Relaxed crystal structures

YOsAl (Imma), relaxed in r2SCAN:
{"group": "Imma", "cell": {"a": 5.447, "b": 5.411, "c": 7.464}, "sites": [["Y", "4e", 0, 0.25, 0.6324], ["Os", "4a", 0, 0, 0], ["Al", "4c", 0.25, 0.25, 0.25]]}

YAlB4 (P6/mmm), relaxed in r2SCAN:
{"group": "P6/mmm", "cell": {"a": 3.119, "c": 7.19}, "sites": [["Y", "1a", 0, 0, 0], ["Al", "1b", 0, 0, 0.5], ["B", "4h", "1/3", "2/3", 0.2801]]}

YBe4Al (F-43m), relaxed in r2SCAN:
{"group": "F-43m", "cell": {"a": 6.775}, "sites": [["Y", "4a", 0, 0, 0], ["Al", "4c", 0.25, 0.25, 0.25], ["Be", "16e", 0.6293, 0.6293, 0.6293]]}

YCoAl4 (Cmcm), relaxed in r2SCAN:
{"group": "Cmcm", "cell": {"a": 4.033, "b": 15.529, "c": 6.515}, "sites": [["Y", "4c", 0, 0.1194, 0.25], ["Co", "4c", 0, 0.7744, 0.25], ["Al", "4c", 0, 0.9211, 0.25], ["Al", "4b", 0, 0.5, 0], ["Al", "8f", 0, 0.3087, 0.0535]]}

YAlB4 (P4/mmm), relaxed in r2SCAN:
{"group": "P4/mmm", "cell": {"a": 4.267, "c": 3.553}, "sites": [["Al", "1a", 0, 0, 0], ["Y", "1c", 0.5, 0.5, 0], ["B", "4m", 0.3038, 0, 0.5]]}
